Relaxed structures from a DFT study of a free-standing (001) film of 3 cation layers cut from rutile (P42/mnm) TiO2; bare

They can include metastable forms, forms that only their symmetry keeps from distorting, and reference structures, such as a clean host or a free molecule. Many lattices were held, and may come from another functional. Learned potentials proposed many of the starting structures, and made any amorphous part.

A film (6 O and 3 Ti atoms), relaxed in r2SCAN+rVV10:
9
Lattice="4.5839 0 0 0 4.5839 0 0 0 18.6" pbc="T T F"
O 0.181 4.437 6.992
Ti 4.255 3.876 8.41
O 2.952 2.581 8.626
O 3.723 0.579 9.899
O 0.96 3.346 9.902
Ti 2.508 2.128 10.348
Ti 0.149 4.354 11.138
O 1.405 1.029 11.48
O 3.413 3.034 11.608

A film (6 O and 3 Ti atoms), relaxed in r2SCAN+rVV10 with its symmetry held:
9
Lattice="4.5839 0 0 0 4.5839 0 0 0 16.9" pbc="T T F"
O 1.306 1.306 7.009
O 3.278 3.278 7.009
Ti 0 0 7.101
O 3.691 0.893 8.45
Ti 2.292 2.292 8.45
O 0.893 3.691 8.45
Ti 0 0 9.799
O 1.306 1.306 9.891
O 3.278 3.278 9.891
